Relaxed structures: Im-3m Li(100) on Fm-3m Co2FeAl(100)

5 cells of Li(100) on 4 of Co2FeAl(100), with [012] along [011]; the film is strained by +2.8% and +2.8% in the plane and −3.8% along its normal. The learned potential PET-MAD placed the film on the substrate, for up to three pairs of terminations. DFT then relaxed up to 6 Å on each side of the interface, with the rest of the substrate held and the rest of the film rigid, and the same atoms of each slab alone.

The interface (Al20Co40Fe20Li35), relaxed in r2SCAN+rVV10:
115
Lattice="7.9814 0 0 0 7.9814 0 0 0 38.4" pbc="T T F"
Al 0 0 7.304
Al 3.991 0 7.304
Fe 1.995 1.995 7.304
Fe 5.986 1.995 7.304
Al 0 3.991 7.304
Al 3.991 3.991 7.304
Fe 1.995 5.986 7.304
Fe 5.986 5.986 7.304
Co 1.995 0 8.715
Co 5.986 0 8.715
Co 0 1.995 8.715
Co 3.991 1.995 8.715
Co 1.995 3.991 8.715
Co 5.986 3.991 8.715
Co 0 5.986 8.715
Co 3.991 5.986 8.715
Fe 0 0 10.126
Fe 3.991 0 10.126
Al 1.995 1.995 10.126
Al 5.986 1.995 10.126
Fe 0 3.991 10.126
Fe 3.991 3.991 10.126
Al 1.995 5.986 10.126
Al 5.986 5.986 10.126
Co 1.995 0 11.537
Co 5.986 0 11.537
Co 0 1.995 11.537
Co 3.991 1.995 11.537
Co 1.995 3.991 11.537
Co 5.986 3.991 11.537
Co 0 5.986 11.537
Co 3.991 5.986 11.537
Al 0 0 12.948
Al 3.991 0 12.948
Fe 1.995 1.995 12.948
Fe 5.986 1.995 12.948
Al 0 3.991 12.948
Al 3.991 3.991 12.948
Fe 1.995 5.986 12.948
Fe 5.986 5.986 12.948
Co 1.995 0 14.359
Co 5.986 0 14.359
Co 0 1.995 14.359
Co 3.991 1.995 14.359
Co 1.995 3.991 14.359
Co 5.986 3.991 14.359
Co 0 5.986 14.359
Co 3.991 5.986 14.359
Fe 3.991 -0.001 15.766
Fe 7.979 0.004 15.769
Al 1.995 1.996 15.768
Al 5.986 1.994 15.77
Fe 3.991 3.987 15.768
Fe 7.98 3.991 15.771
Al 1.995 5.989 15.764
Al 5.983 5.986 15.767
Co 1.99 0.003 17.17
Co 5.987 0 17.174
Co 3.991 1.992 17.174
Co 7.98 2.006 17.18
Co 1.99 3.994 17.174
Co 5.991 3.987 17.179
Co 3.988 5.977 17.168
Co 7.979 5.987 17.173
Al 3.988 7.966 18.531
Al 7.978 0.01 18.572
Fe 1.983 2.023 18.612
Fe 6 2.011 18.639
Al 0.005 4.011 18.644
Al 3.99 3.977 18.569
Fe 1.969 5.974 18.59
Fe 6.004 5.969 18.6
Co 0.025 1.967 19.976
Co 2.062 4.032 20.002
Co 5.933 4.022 19.985
Co 0.006 6.073 20.009
Co 3.957 1.899 20.067
Co 3.962 6.004 20.076
Co 5.917 7.923 20.07
Co 2.053 7.956 20.072
Li 6.018 1.994 21.526
Li 7.978 4.012 21.454
Li 0.013 0.05 21.664
Li 1.947 2.033 21.66
Li 4 3.954 21.695
Li 5.99 5.914 21.716
Li 1.956 5.97 21.785
Li 4.004 7.953 21.886
Li 4.215 2.154 23.926
Li 6.821 3.12 23.927
Li 7.798 5.9 23.926
Li 6.337 0.174 23.966
Li 1.609 3.72 23.967
Li 1.828 0.426 24.179
Li 4.069 5.651 24.216
Li 7.837 1.541 26.216
Li 3.049 3.137 26.216
Li 6.241 4.733 26.216
Li 1.452 6.329 26.216
Li 4.645 7.926 26.216
Li 2.248 0.745 27.842
Li 5.441 2.341 27.842
Li 0.652 3.937 27.842
Li 3.845 5.534 27.842
Li 7.037 7.13 27.842
Li 7.835 1.549 29.435
Li 3.046 3.146 29.435
Li 6.239 4.742 29.435
Li 1.45 6.338 29.435
Li 4.643 7.934 29.435
Li 2.245 0.752 31.207
Li 5.437 2.349 31.207
Li 0.648 3.945 31.207
Li 3.841 5.541 31.207
Li 7.033 7.137 31.207

The strained slab of Im-3m Li(100) alone (Li35), relaxed in r2SCAN+rVV10:
35
Lattice="7.9814 0 0 0 7.9814 0 0 0 23.04" pbc="T T F"
Li 2.251 0.708 6.527
Li 5.444 2.304 6.527
Li 0.655 3.9 6.527
Li 3.847 5.497 6.527
Li 7.04 7.093 6.527
Li 7.841 1.504 8.3
Li 3.052 3.1 8.3
Li 6.245 4.697 8.3
Li 1.456 6.293 8.3
Li 4.648 7.889 8.3
Li 2.255 0.701 9.893
Li 5.448 2.297 9.893
Li 0.659 3.893 9.893
Li 3.852 5.489 9.893
Li 7.044 7.086 9.893
Li 7.844 1.496 11.522
Li 3.055 3.092 11.522
Li 6.247 4.689 11.522
Li 1.458 6.285 11.522
Li 4.651 7.881 11.522
Li 2.255 0.701 13.148
Li 5.447 2.297 13.148
Li 0.658 3.893 13.148
Li 3.851 5.489 13.148
Li 7.043 7.086 13.148
Li 7.841 1.505 14.74
Li 3.053 3.101 14.74
Li 6.245 4.697 14.74
Li 1.456 6.294 14.74
Li 4.649 7.89 14.74
Li 2.251 0.708 16.513
Li 5.443 2.304 16.513
Li 0.655 3.9 16.513
Li 3.847 5.497 16.513
Li 7.04 7.093 16.513

The interface (Al20Co40Fe20Li35), relaxed in r2SCAN+rVV10:
115
Lattice="7.9814 0 0 0 7.9814 0 0 0 38.4" pbc="T T F"
Co 1.995 0 7.144
Co 5.986 0 7.144
Co 0 1.995 7.144
Co 3.991 1.995 7.144
Co 1.995 3.991 7.144
Co 5.986 3.991 7.144
Co 0 5.986 7.144
Co 3.991 5.986 7.144
Fe 0 0 8.555
Fe 3.991 0 8.555
Al 1.995 1.995 8.555
Al 5.986 1.995 8.555
Fe 0 3.991 8.555
Fe 3.991 3.991 8.555
Al 1.995 5.986 8.555
Al 5.986 5.986 8.555
Co 1.995 0 9.966
Co 5.986 0 9.966
Co 0 1.995 9.966
Co 3.991 1.995 9.966
Co 1.995 3.991 9.966
Co 5.986 3.991 9.966
Co 0 5.986 9.966
Co 3.991 5.986 9.966
Al 0 0 11.377
Al 3.991 0 11.377
Fe 1.995 1.995 11.377
Fe 5.986 1.995 11.377
Al 0 3.991 11.377
Al 3.991 3.991 11.377
Fe 1.995 5.986 11.377
Fe 5.986 5.986 11.377
Co 1.995 0 12.788
Co 5.986 0 12.788
Co 0 1.995 12.788
Co 3.991 1.995 12.788
Co 1.995 3.991 12.788
Co 5.986 3.991 12.788
Co 0 5.986 12.788
Co 3.991 5.986 12.788
Fe 0 0 14.199
Fe 3.991 0 14.199
Al 1.995 1.995 14.199
Al 5.986 1.995 14.199
Fe 0 3.991 14.199
Fe 3.991 3.991 14.199
Al 1.995 5.986 14.199
Al 5.986 5.986 14.199
Co 0 1.996 15.624
Co 3.992 1.995 15.625
Co 1.997 3.99 15.625
Co 5.986 3.991 15.627
Co 0 5.985 15.626
Co 3.993 5.983 15.627
Co 1.997 7.98 15.623
Co 5.987 7.98 15.625
Fe 1.998 1.994 17.026
Fe 5.987 1.997 17.032
Al 3.993 3.99 17.024
Al 7.979 3.993 17.019
Fe 1.998 5.983 17.03
Fe 5.987 5.984 17.032
Al 0 7.98 17.015
Al 3.993 7.977 17.019
Co 1.996 0.005 18.481
Co 0.006 1.995 18.483
Co 3.989 1.995 18.491
Co 1.999 3.98 18.492
Co 5.981 3.99 18.51
Co 0 5.991 18.495
Co 3.999 5.98 18.505
Co 5.988 7.98 18.49
Fe 0.009 0.018 19.78
Fe 3.986 0.012 19.774
Fe 0.008 3.982 19.762
Fe 3.976 3.969 19.813
Al 1.996 1.975 19.942
Al 5.998 1.972 19.918
Al 1.999 5.993 19.892
Al 5.999 6.003 19.929
Li 1.912 3.984 21.747
Li 6.007 3.954 21.651
Li 0.065 6.014 21.732
Li 3.975 6.036 21.671
Li 5.98 0.031 21.902
Li 4.007 1.935 21.868
Li 1.972 7.936 21.949
Li 0.035 2.045 21.954
Li 3.829 4.227 23.655
Li 6.268 5.631 23.682
Li 6.152 2.692 24.344
Li 3.967 7.208 24.33
Li 7.765 0.058 24.416
Li 2.402 1.844 24.459
Li 1.076 4.966 24.49
Li 5.083 0.958 26.425
Li 0.295 2.554 26.425
Li 3.487 4.151 26.425
Li 6.68 5.747 26.425
Li 1.891 7.343 26.425
Li 7.476 0.162 28.05
Li 2.687 1.758 28.05
Li 5.88 3.355 28.05
Li 1.091 4.951 28.05
Li 4.283 6.547 28.05
Li 5.081 0.966 29.643
Li 0.292 2.563 29.643
Li 3.485 4.159 29.643
Li 6.678 5.755 29.643
Li 1.889 7.352 29.643
Li 7.472 0.17 31.415
Li 2.683 1.766 31.415
Li 5.876 3.362 31.415
Li 1.087 4.958 31.415
Li 4.28 6.555 31.415
